Relaxed structures: amorphous SiO2/HfO2 with an oxide layer of 75% Lu and 25% Ce

Each slab has the added oxide between SiO2 below and HfO2 above. Learned potentials melted, quenched and relaxed it. DFT then relaxed only its middle, for up to 12 steps.

A slab (Ce2Hf24Lu6O109Si24), relaxed in r2SCAN:
165
Lattice="10.5 0 0 0 10.5 0 0 0 29" pbc="T T F"
O 9.739 0.756 5.085
O 1.187 9.284 5.215
O 9.006 8.667 5.413
O 8.738 3.546 5.512
O 8.251 6.157 5.497
Si 10.173 9.781 5.671
O 3.973 8.956 5.814
O 6.047 0.08 5.93
O 2.245 6.961 5.872
Si 9.345 2.083 5.996
O 5.645 2.652 6.022
O 3.972 4.904 6.021
O 6.487 8.022 6.083
Si 2.411 8.58 6.087
Si 8.047 7.609 6.21
Si 8.325 4.835 6.434
O 3.032 2.526 6.54
Si 5.438 9.182 6.49
Si 6.451 1.424 6.734
O 0.265 2.458 6.662
Si 4.377 3.445 6.653
Si 2.793 5.747 6.8
O 8.058 1.578 6.856
Si 1.647 2.975 7.294
O 1.712 4.614 7.272
O 6.914 4.845 7.281
O 10.213 9.863 7.293
O 9.506 5.06 7.546
O 2.159 9.079 7.623
O 8.411 7.379 7.819
O 3.34 6.514 8.113
O 5.422 9.258 8.133
O 4.755 3.789 8.214
O 0.404 7.352 8.216
Si 0.667 8.96 8.236
O 5.941 1.275 8.267
Si 9.608 6.411 8.445
O 1.731 2.239 8.724
Si 6.05 4.673 8.662
Si 6.072 10.395 9.132
O 5.662 6.216 9.222
O 7.51 9.771 9.444
Si 4.084 6.713 9.503
O 0.294 9.367 9.785
O 6.928 4.038 9.855
O 9.17 6.203 9.935
Lu 7.466 7.819 10.096
O 3.893 8.15 10.172
Si 1.514 2.466 10.323
O 1.306 4.082 10.417
O 3.41 5.628 10.455
O 5.151 10.447 10.464
O 0.128 1.899 10.919
O 2.779 1.967 11.149
Si 2.006 5.302 11.177
O 0.817 6.389 11.216
Si 4.773 9.056 11.252
Si 10.168 9.348 11.317
Si 7.361 3.999 11.458
O 6.067 8.146 11.53
O 9.232 7.953 11.569
O 9.121 0.043 11.657
O 8.204 2.623 11.716
Si 9.69 6.292 11.654
O 8.304 5.294 11.852
Si 9.468 1.609 12.024
O 5.983 4.088 12.325
O 0.842 9.351 12.399
Lu 3.731 3.045 12.609
O 2.638 4.875 12.605
O 3.945 9.426 12.573
O 10.145 5.968 13.28
O 9.902 1.715 13.585
Ce 2.333 9.017 13.864
O 1.877 2.992 14.044
O 2.341 7.1 14.122
O 4.73 3.007 14.438
Lu 5.858 5.001 14.39
Lu 1.672 5.17 14.513
O 7.792 5.645 14.739
Si 9.379 5.936 14.737
O 5.343 7.003 15.092
Ce 0.572 2.221 15.418
O 9.461 7.404 15.406
O 10.224 4.766 15.53
O 3.307 8.852 15.957
O 2.607 1.429 16.076
Lu 7.485 7.521 16.092
Si 4.646 7.958 16.238
Hf 4.127 2.86 16.287
O 2.714 4.433 16.263
O 5.731 4.325 16.366
O 5.892 9.041 16.44
O 0.173 0.695 16.944
O 4.517 6.955 17.538
Lu 2.436 10.284 17.536
O 4.925 1.44 17.582
O 7.803 6.147 17.753
O 7.976 8.772 17.897
O 7.834 0.837 17.989
O 0.671 3.498 17.961
O 0.719 6.09 17.984
O 0.76 8.949 18.049
O 7.859 3.65 18.109
Hf 6.11 10.211 18.207
O 4.2 3.839 18.281
Hf 2.327 4.85 18.257
Hf 6.15 4.837 18.266
Hf 9.541 4.921 18.329
Hf 9.537 10.11 18.271
O 4.221 9.479 18.426
O 2.516 1.253 19.177
Hf 4.379 2.203 19.532
Hf 7.819 2.203 19.532
O 2.708 6.403 19.474
Hf 7.785 7.486 19.542
Hf 0.863 7.573 19.508
Hf 4.261 7.77 19.502
Hf 0.83 2.299 19.601
O 6.011 6.383 19.617
O 9.704 1.088 19.654
O 6.04 1.075 19.837
O 9.478 6.331 19.751
O 6.2 8.911 19.906
O 6.088 3.585 19.954
O 9.573 3.648 19.996
O 2.374 3.697 20.017
O 9.524 8.878 19.991
O 2.473 8.797 20.085
O 0.777 2.474 21.655
O 4.302 2.475 21.657
O 7.79 2.472 21.66
O 0.792 7.725 21.653
O 4.312 7.726 21.65
O 7.802 7.724 21.655
O 0.793 10.252 21.846
O 4.298 10.254 21.844
O 0.794 5 21.853
O 4.3 5.001 21.854
O 7.796 5.003 21.859
O 7.796 10.254 21.853
Hf 2.545 3.894 22.137
Hf 6.048 3.888 22.146
Hf 9.542 3.888 22.144
Hf 2.546 9.143 22.13
Hf 6.048 9.139 22.134
Hf 9.544 9.138 22.137
Hf 0.789 1.226 23.238
Hf 4.294 1.224 23.239
Hf 7.792 1.226 23.246
Hf 0.798 6.477 23.239
Hf 4.303 6.479 23.238
Hf 7.8 6.479 23.245
O 2.537 2.524 23.605
O 6.042 2.522 23.623
O 9.536 2.522 23.621
O 2.553 7.777 23.602
O 6.053 7.776 23.613
O 9.549 7.775 23.616
O 2.543 0.085 23.656
O 6.039 0.079 23.661
O 9.545 0.079 23.663
O 2.549 5.338 23.662
O 6.047 5.334 23.67
O 9.551 5.332 23.668

A slab (Ce2Hf24Lu6O109Si24), relaxed in r2SCAN:
165
Lattice="10.5 0 0 0 10.5 0 0 0 29" pbc="T T F"
O 8.508 2.124 5.51
O 8 7.351 5.52
O 0.157 7.94 5.477
O 2.84 7.321 5.56
O 0.565 1.267 5.664
O 5.884 2.443 5.749
O 5.411 6.386 5.724
O 2.162 9.77 5.674
O 3.276 1.653 5.88
O 7.429 4.682 5.878
O 9.048 9.944 5.875
Si 9.534 1 6.142
Si 1.643 8.293 6.057
Si 9.2 8.319 6.126
Si 7.337 3.072 6.183
Si 6.974 6.236 6.196
Si 1.981 0.748 6.289
Si 3.934 6.487 6.419
O 3.195 5.057 6.644
Si 4.66 1.943 6.699
O 4.979 0.571 7.515
O 9.583 1.3 7.746
O 9.196 7.953 7.729
O 1.437 8.235 7.654
O 7.467 2.858 7.791
O 4.41 3.12 7.788
O 7.012 6.582 7.797
O 1.915 0.639 7.935
Si 3.121 4.091 7.932
O 4.149 7.168 7.861
O 1.792 3.168 8.064
O 7.395 0.229 8.361
Si 8.22 1.629 8.549
Si 5.835 0.018 8.768
Si 8.152 7.243 8.758
Si 1.863 1.843 9.026
O 5.449 8.983 9.042
O 3.315 5.023 9.197
Si 1.404 8.167 9.231
Si 4.25 7.944 9.251
O 9.076 6.092 9.474
O 1.114 6.624 9.641
O 2.885 8.695 9.662
O 10.472 4.06 9.881
O 3.134 2.088 10.03
O 8.545 2.116 10.036
O 0.369 9.156 9.976
O 0.631 1.663 10.056
O 7.654 7.99 10.147
O 5.638 0.783 10.157
Si 10.44 5.648 10.225
O 5.678 4.651 10.491
Si 4.236 5.295 10.47
O 4.395 6.93 10.546
Si 9.969 2.681 10.588
Si 3.412 2.76 11.482
O 3.314 4.421 11.584
Si 0.199 9.204 11.592
Si 8.068 7.596 11.721
Si 5.603 0.9 11.768
O 0.238 5.632 11.827
O 4.894 2.372 11.979
O 9.61 8.075 11.96
O 7.861 6.057 12.079
O 10.251 0.136 12.187
O 9.738 2.889 12.171
Lu 6.502 4.564 12.342
O 1.677 8.998 12.3
O 7.02 1.052 12.445
O 4.563 10.247 12.355
O 2.311 2.309 12.544
O 7.235 8.491 12.827
O 5.063 6.097 13.118
Ce 1.043 4.244 13.206
Ce 3.69 8.523 13.195
Lu 1.425 0.606 13.535
Lu 8.781 1.072 13.542
O 5.369 3.819 14.254
O 0.494 2.46 14.396
Si 4.579 5.294 14.439
Si 7.012 8.688 14.431
O 2.967 5.524 14.578
O 5.352 8.639 14.623
O 2.447 9.546 14.764
O 7.62 10.129 14.882
O 10.402 10.486 14.893
O 0.388 5.152 15.004
O 8.048 2.176 15.305
O 7.527 7.582 15.503
O 8.137 4.737 15.801
O 5.348 5.656 15.826
Lu 9.832 3.352 15.954
Hf 6.489 3.703 15.997
Hf 0.873 9.421 16.216
Hf 1.832 5.787 16.458
O 0.401 7.533 16.475
Lu 5.305 7.638 16.631
Lu 8.988 6.466 16.693
Hf 7.737 0.569 16.781
O 3.15 7.437 16.92
O 6.146 1.911 17
O 2.841 4.268 17.043
O 6.307 9.56 17.252
O 9.516 9.976 17.341
O 10.47 4.875 17.454
O 9.129 2.494 17.777
O 2.094 9.763 17.835
O 6.05 4.231 17.921
O 2.57 2.111 18.394
O 5.888 7.152 18.627
O 8.348 5.755 18.707
O 2.026 5.997 18.744
Hf 2.442 7.885 18.839
O 7.44 0.673 18.948
Hf 5.998 2.249 18.989
Hf 2.613 3.992 19.005
Hf 9.513 3.983 19.039
Hf 6.077 9.482 19.235
O 4.756 0.696 19.338
Hf 2.534 0.524 19.382
Hf 6.521 5.447 19.375
Hf 9.678 9.969 19.364
O 0.587 0.753 19.704
O 0.668 8.541 19.718
O 4.077 8.67 19.725
O 4.453 3.526 19.807
O 7.589 3.459 19.836
O 0.788 3.573 19.821
O 7.894 8.772 19.823
O 2.537 4.727 21.433
O 6.035 4.734 21.43
O 9.536 4.728 21.428
O 2.538 9.975 21.432
O 6.036 9.983 21.428
O 9.533 9.979 21.429
O 2.535 2.198 21.624
O 6.035 2.206 21.622
O 9.536 2.201 21.624
O 2.535 7.448 21.626
O 6.035 7.456 21.629
O 9.536 7.451 21.619
Hf 0.786 3.315 21.914
Hf 4.285 3.318 21.914
Hf 7.786 3.319 21.911
Hf 0.786 8.564 21.911
Hf 4.284 8.567 21.916
Hf 7.786 8.569 21.912
Hf 2.535 0.729 23.016
Hf 6.035 0.732 23.012
Hf 9.534 0.73 23.014
Hf 2.535 5.978 23.017
Hf 6.035 5.982 23.017
Hf 9.535 5.981 23.011
O 0.785 1.876 23.443
O 4.284 1.878 23.44
O 7.784 1.879 23.438
O 0.785 4.685 23.385
O 4.286 4.686 23.389
O 7.786 4.687 23.385
O 0.782 7.127 23.44
O 4.283 7.128 23.444
O 7.788 7.129 23.439
O 0.784 9.934 23.383
O 4.286 9.936 23.389
O 7.785 9.937 23.387

A slab (Ce2Hf24Lu6O109Si24), relaxed in r2SCAN:
165
Lattice="10.5 0 0 0 10.5 0 0 0 29" pbc="T T F"
O 2.934 7.616 5.066
O 2.021 5.082 5.22
O 2.283 10.496 5.434
O 10.009 3.853 5.585
O 4.697 5.555 5.624
O 1.854 2.555 5.84
O 7.084 4.106 5.84
Si 3.159 6.142 5.75
Si 2.674 8.983 5.948
Si 1.091 3.98 6.018
O 6.705 0.15 6.199
Si 2.622 1.268 6.418
O 4.266 1.364 6.406
Si 8.585 3.684 6.431
O 9.384 10.019 6.395
Si 6.032 5.204 6.514
O 4.204 9.258 6.525
Si 5.177 0.056 6.805
O 8.49 2.088 6.775
O 6.965 6.523 6.768
O 1.292 8.655 6.779
Si 8.154 0.487 6.926
O 9.471 7.399 6.998
Si 10.236 8.835 7.191
O 2.877 6.383 7.337
O 1.141 4.42 7.584
O 8.774 4.814 7.612
Si 8.352 6.4 7.63
O 2.164 1.002 7.978
O 5.543 4.683 7.988
Si 2.068 5.465 8.4
O 5.476 10.496 8.368
O 8.065 0.122 8.504
O 10.206 9.215 8.771
O 10.273 1.402 8.915
Si 9.462 0.066 9.339
Si 1.35 1.465 9.336
O 3.22 4.814 9.293
O 1.093 6.413 9.261
O 8.266 6.478 9.294
Si 4.829 4.792 9.449
O 1.576 2.928 10.029
O 9.97 4.44 9.978
Si 5.805 10.307 9.958
O 7.544 3.824 10.144
O 5.376 6.109 10.205
O 5.045 3.449 10.335
Si 8.536 5.12 10.303
O 6.686 8.957 10.414
O 1.506 0.407 10.53
O 6.379 1.234 10.535
O 4.422 9.723 10.699
Si 1.485 6.694 10.803
O 2.983 7.327 10.789
Si 6.449 2.848 10.895
O 9.247 10.367 10.891
Si 0.583 3.834 10.959
Hf 5.084 7.73 11.269
Lu 8.634 8.118 11.442
O 0.573 7.844 11.489
O 1.368 5.203 11.58
Lu 2.424 9.361 11.552
O 8.617 5.85 11.735
O 10.42 2.962 12.149
O 6.675 3.07 12.476
Lu 10.337 0.789 12.62
O 6.559 7.388 12.621
O 3.86 8.09 12.968
O 9.07 9.447 13.087
O 1.799 0.035 13.235
O 3.781 4.962 13.399
O 3.769 1.78 13.876
Lu 5.073 3.369 13.999
Ce 8.745 3.825 13.963
Ce 2.088 5.622 14.092
Si 6.697 6.957 14.208
Si 2.851 0.587 14.428
O 9.64 1.88 14.466
O 10.405 5.217 14.487
O 6.738 5.37 14.567
Si 4.047 8.284 14.586
Si 8.488 9.215 14.563
O 8.115 7.626 14.659
O 3.851 9.85 14.841
O 7.286 10.185 14.935
O 5.502 7.701 15.009
O 6.91 2.749 15.116
O 2.943 7.414 15.403
O 9.813 9.521 15.495
O 1.922 0.929 15.667
O 1.901 4.464 15.907
O 4.761 3.933 16.172
O 8.713 4.42 16.171
Hf 6.877 1.088 16.296
Lu 0.022 1.172 16.404
O 0.454 7.328 16.529
Hf 6.698 4.354 16.675
Hf 0.006 5.282 16.678
Si 10.037 8.64 16.873
O 5.174 0.582 17.042
O 8.494 0.727 17.39
O 8.601 8.172 17.376
Hf 3.284 4.134 17.598
O 7.039 2.725 17.745
Lu 2.539 7.544 17.704
O 0.269 9.79 17.758
O 2.334 2.296 17.908
O 4.096 5.993 17.874
O 10.261 2.748 17.979
O 1.588 5.471 18.012
O 6.715 5.671 18.197
Hf 3.776 0.826 18.371
O 2.8 9.547 18.406
O 9.639 5.838 18.517
O 4.636 2.921 18.854
Hf 8.082 7.064 18.904
Hf 8.592 2.06 18.955
O 6.092 8.161 19.072
O 0.863 7.744 19.388
Hf 5.188 6.412 19.506
Hf 1.179 2.607 19.607
Hf 0.949 9.683 19.744
O 2.498 4.226 19.83
Hf 0.865 5.762 19.874
O 2.248 0.871 20.015
O 10.113 0.928 20.034
O 3.43 7.258 19.995
O 4.92 0.552 20.067
O 7.748 3.453 20.147
O 10.373 4.063 20.315
O 8.262 8.442 20.255
Hf 5.837 2.757 20.435
O 7.383 0.946 20.512
Hf 6.271 9.423 20.729
O 5.138 4.776 20.827
O 7.704 6.042 21.132
O 5.647 7.505 21.489
O 2.12 9.314 21.488
O 1.756 2.669 21.613
O 1.974 5.929 21.628
O 10.131 9.289 21.611
Hf 3.332 0.677 21.75
Hf 8.937 0.534 21.902
O 4.38 2.496 21.903
Hf 3.274 4.29 21.927
Hf 8.97 4.357 21.868
O 10.017 6.147 21.866
Hf 3.563 7.714 21.936
O 9.626 2.453 22.107
O 4.559 9.638 22.174
Hf 8.633 7.657 22.273
O 7.63 9.45 22.271
O 7.061 3.87 22.647
Hf 6.188 5.734 22.726
O 4.193 5.88 22.988
Hf 0.939 9.387 23.201
Hf 0.763 2.502 23.307
Hf 0.877 6.04 23.326
O 2.151 0.719 23.413
O 10.147 0.537 23.595
O 2.143 4.144 23.636
O 10.167 4.328 23.648
O 2.232 7.765 23.567
O 7.463 6.86 23.678
O 10.205 7.797 23.751

A slab (Ce2Hf24Lu6O109Si24), relaxed in r2SCAN:
165
Lattice="10.5 0 0 0 10.5 0 0 0 29" pbc="T T F"
O 0.076 7.246 5.033
O 2.615 6.814 5.209
O 3.907 4.44 5.614
O 7.717 6.801 5.563
O 5.443 2.107 5.7
O 1.752 9.341 5.675
O 6.523 4.466 5.751
Si 1.427 7.761 5.785
O 3.986 0.092 5.86
O 5.176 6.732 5.852
Si 3.738 6.014 6.042
Si 9.23 7.217 5.963
O 6.92 10.473 6.046
O 9.103 8.836 6.148
Si 5.208 3.607 6.177
Si 6.545 5.991 6.319
Si 5.449 0.635 6.379
Si 2.524 10.424 6.607
O 1.488 1.186 6.833
Si 8.323 10.082 6.816
O 9.348 0.839 7.018
O 10.342 3.313 7.047
O 9.539 5.99 7.007
O 1.266 7.563 7.402
Si 0.108 1.765 7.527
O 3.376 6.123 7.627
O 5.057 3.62 7.793
Si 10.142 4.735 7.827
O 5.37 0.556 7.999
O 6.45 5.825 7.969
O 2.964 9.984 8.126
O 7.96 9.428 8.243
O 1.083 5.178 8.438
Si 2.001 6.512 8.398
Si 5.653 4.68 8.857
Si 4.172 0.146 9.005
O 0.307 1.845 9.112
O 9.284 4.642 9.209
O 3.664 1.566 9.624
O 4.311 4.399 9.847
Si 8.247 9.799 9.849
O 8.552 0.927 9.995
O 6.753 4.503 10.02
O 2.29 6.871 9.963
O 4.565 9.403 9.951
Si 9.93 1.658 10.458
Si 3.973 2.917 10.485
O 6.247 7.08 10.54
O 9.447 8.989 10.505
Si 9.616 4.712 10.793
O 6.926 9.55 10.797
Si 5.626 8.598 10.904
Si 6.811 5.665 11.143
O 9.715 3.134 11.224
O 0.428 5.538 11.271
O 2.638 3.208 11.385
O 5.202 2.458 11.453
Si 1.715 6.524 11.468
O 0.27 0.898 11.58
O 8.405 5.51 11.604
O 1.459 7.936 12.221
O 4.762 8.375 12.248
O 6.039 5.338 12.508
O 2.754 5.607 12.486
Lu 10.162 9.343 12.477
Si 2.72 3.936 12.836
Si 4.906 2.046 13.005
O 8.818 0.567 13.216
O 3.948 0.799 13.158
Lu 2.867 9.559 13.188
Hf 10.456 1.906 13.549
O 4.113 3.426 13.56
Lu 4.79 6.722 13.649
O 6.345 1.721 13.703
O 1.48 3.478 13.765
O 1.032 10.498 13.754
O 8.87 3.199 13.952
Lu 7.627 4.901 14.024
O 9.228 7.98 14.031
Si 7.481 0.639 14.119
O 6.929 9.598 14.137
O 6.759 7.035 14.475
O 3.495 8.192 14.651
Si 7.736 8.297 14.669
O 4.101 5.661 15.449
O 0.065 2.098 15.532
O 7.963 0.928 15.65
O 8.934 5.491 15.577
O 6.591 4.016 15.742
O 1.135 5.863 15.707
Hf 2.688 7.038 16.033
Hf 9.96 7.026 16.026
Lu 8.646 3.066 16.186
Lu 1.35 3.625 16.209
O 8.284 8.562 16.221
O 1.185 8.554 16.418
Hf 5.194 4.648 16.982
O 3.184 3.643 17.436
Hf 8.046 10.312 17.369
O 6.119 0.005 17.451
O 10.131 4.051 17.548
O 6.212 6.118 17.818
O 3.293 6.644 17.823
Hf 1.366 10.077 17.751
O 3.225 0.319 17.898
O 1.078 1.741 17.862
O 8.304 1.82 18.004
O 9.964 6.811 18.046
O 9.912 10.136 18.295
O 5.726 3.354 18.502
Hf 4.821 10.209 18.779
O 7.71 8.689 18.98
Ce 2.743 2.455 19.224
O 1.648 8.727 19.2
Hf 10.042 4.997 19.28
Hf 10.059 1.88 19.443
Hf 6.428 7.053 19.492
O 4.76 8.406 19.477
Hf 6.997 2.423 19.65
Hf 2.979 7.169 19.654
Ce 9.743 8.267 19.662
O 0.888 3.501 19.786
O 8.642 3.566 19.849
O 1.227 0.847 20.136
O 4.981 1.138 20.074
O 1.19 6.157 20.088
O 8.375 6.269 20.087
O 8.326 0.85 20.201
O 4.72 6.027 20.173
O 3.043 2.138 21.773
O 6.549 2.133 21.771
O 10.052 2.138 21.774
O 3.038 7.386 21.756
O 6.549 7.379 21.753
O 10.055 7.385 21.755
O 3.05 4.856 21.967
O 6.55 4.851 21.957
O 10.05 4.856 21.967
O 3.049 10.11 21.957
O 6.55 10.106 21.95
O 10.053 10.11 21.957
Hf 4.801 0.723 22.249
Hf 8.302 0.723 22.25
Hf 1.3 5.973 22.245
Hf 4.801 5.967 22.241
Hf 8.3 5.967 22.241
Hf 1.3 0.729 22.254
Hf 3.048 8.635 23.342
Hf 6.551 8.632 23.336
Hf 10.052 8.633 23.341
Hf 3.05 3.387 23.36
Hf 6.55 3.384 23.357
Hf 10.05 3.386 23.361
O 1.299 2.091 23.736
O 4.801 2.088 23.727
O 8.3 2.086 23.729
O 1.299 7.34 23.72
O 4.798 7.339 23.707
O 8.302 7.336 23.709
O 1.3 4.535 23.78
O 4.803 4.533 23.779
O 8.297 4.531 23.778
O 1.3 9.783 23.773
O 4.802 9.779 23.768
O 8.299 9.776 23.766

A slab (Ce2Hf24Lu6O109Si24), relaxed in r2SCAN:
165
Lattice="10.5 0 0 0 10.5 0 0 0 29" pbc="T T F"
O 3.287 2.171 5.147
O 3.533 9.895 5.092
O 1.272 0.677 5.181
O 3.229 7.18 5.441
O 9.991 2.781 5.535
Si 2.821 0.724 5.695
O 2.45 4.68 5.658
O 5.011 3.895 5.835
O 9.232 0.253 5.884
Si 0.002 1.269 5.941
O 7.404 2.807 5.991
Si 3.462 3.5 6.054
Si 3.416 8.642 6.122
Si 2.376 6.126 6.352
Si 8.826 3.444 6.462
O 0.836 6.633 6.514
O 8.62 5.064 6.561
Si 6.089 3.212 6.839
O 1.993 8.897 6.918
O 7.237 9.408 7.009
O 4.726 8.61 7.055
Si 8.752 9.887 7.183
O 3.221 0.674 7.301
O 6.768 6.92 7.255
Si 0.744 7.982 7.445
O 9.786 8.64 7.356
O 0.48 1.343 7.501
O 5.498 1.942 7.661
O 3.233 3.182 7.654
Si 7.53 5.58 7.677
Si 6.188 8.374 7.673
O 6.457 4.384 7.89
O 3.021 6.167 7.867
O 9.069 2.975 8.004
Si 3.953 1.817 8.203
O 8.807 0.345 8.502
Si 9.789 1.639 8.561
O 1.116 7.617 8.99
O 8.248 5.886 9.135
Si 2.519 6.807 9.277
O 6.119 8.52 9.27
O 3.902 1.587 9.774
O 3.617 7.831 9.786
O 10.254 1.633 10.059
O 2.217 5.708 10.396
Si 4.97 8.437 10.412
Si 8.797 6.385 10.591
O 9.234 7.928 10.629
O 10.067 5.401 11.023
O 4.615 9.881 10.953
Si 4.706 0.989 11.079
O 1.316 3.404 11.14
O 6.218 1.478 11.217
Si 1.149 5.002 11.355
Si 0.33 2.172 11.483
O 5.468 7.473 11.579
Ce 10.463 9.475 11.601
O 7.728 6.133 11.833
O 0.973 0.843 12.084
O 9.531 2.728 12.28
O 3.83 1.353 12.406
Si 6.372 6.663 12.628
O 1.187 8.376 12.641
Lu 7.605 1.801 12.734
O 1.285 5.293 12.924
O 5.502 5.314 13.025
O 8.828 10.355 12.977
Lu 9.715 4.6 13.528
O 5.493 2.705 13.786
O 7.614 3.939 13.793
Si 4.489 1.368 13.884
O 6.591 7.475 13.986
Si 6.005 4.221 14.077
O 5.406 0.087 14.188
Lu 1.393 7.064 14.309
O 9.89 6.483 14.387
Si 8.917 0.028 14.624
O 7.987 1.35 14.823
O 10.415 0.4 15.124
O 3.437 1.668 15.081
O 10.069 3.364 15.212
Lu 5.943 8.92 15.384
O 8.226 9.281 15.405
O 2.741 6.043 15.594
O 5.95 4.552 15.667
Lu 7.93 3.242 15.911
Lu 9.064 7.334 16.066
O 3.782 8.463 16.14
O 0.768 8.225 16.203
Hf 0.308 1.898 16.37
O 6.003 1.937 16.742
O 8.361 5.225 16.745
Si 3.411 6.962 16.682
Hf 3.995 1.905 16.96
O 6.928 7.492 17.003
O 1.982 2.718 17.24
O 9.109 2.245 17.425
Hf 6.515 5.471 17.473
O 4.674 6.358 17.494
Hf 1.81 9.166 17.587
O 0.705 0.336 17.768
O 3.517 0.181 17.935
O 6.178 10.116 17.982
O 4.148 3.592 18.123
O 2.597 7.279 18.131
O 9.214 7.401 18.18
O 8.634 10.317 18.235
Hf 7.236 1.367 18.275
O 7.03 3.568 18.505
Hf 7.534 8.634 18.621
Hf 2.15 3.514 19.156
O 0.66 5.109 19.245
Ce 9.347 3.72 19.377
O 0.722 8.863 19.354
Hf 10.118 0.192 19.534
O 5.873 5.556 19.5
Hf 4.271 6.936 19.546
Hf 4.74 10.23 19.543
O 0.548 2.273 19.556
O 5.787 1.558 19.692
Hf 10.285 7.005 19.724
O 5.796 8.39 19.651
Hf 5.229 3.583 19.773
O 8.536 1.681 20.067
O 3.307 2.185 20.124
O 3.338 5.144 20.105
O 3.383 8.825 20.114
O 8.709 5.57 20.152
O 8.757 8.783 20.232
O 4.588 7.091 21.749
O 4.586 0.092 21.752
O 9.838 0.082 21.766
O 4.587 3.589 21.753
O 9.839 3.584 21.769
O 9.839 7.086 21.769
O 2.059 0.086 21.947
O 2.059 7.089 21.946
O 7.311 0.095 21.959
O 2.062 3.589 21.951
O 7.313 3.592 21.957
O 7.315 7.094 21.958
Hf 3.179 1.838 22.233
Hf 3.178 5.341 22.233
Hf 3.177 8.839 22.231
Hf 8.43 1.842 22.253
Hf 8.43 5.342 22.253
Hf 8.429 8.845 22.252
Hf 0.597 0.085 23.346
Hf 5.838 0.094 23.341
Hf 0.599 3.586 23.348
Hf 5.84 3.593 23.34
Hf 0.597 7.087 23.348
Hf 5.84 7.094 23.337
O 4.548 1.845 23.709
O 9.807 1.836 23.722
O 4.547 5.346 23.707
O 9.802 5.334 23.726
O 4.547 8.843 23.705
O 9.802 8.842 23.725
O 1.749 1.835 23.765
O 6.99 1.845 23.775
O 1.745 5.34 23.765
O 6.987 5.344 23.77
O 1.746 8.834 23.765
O 6.987 8.845 23.771
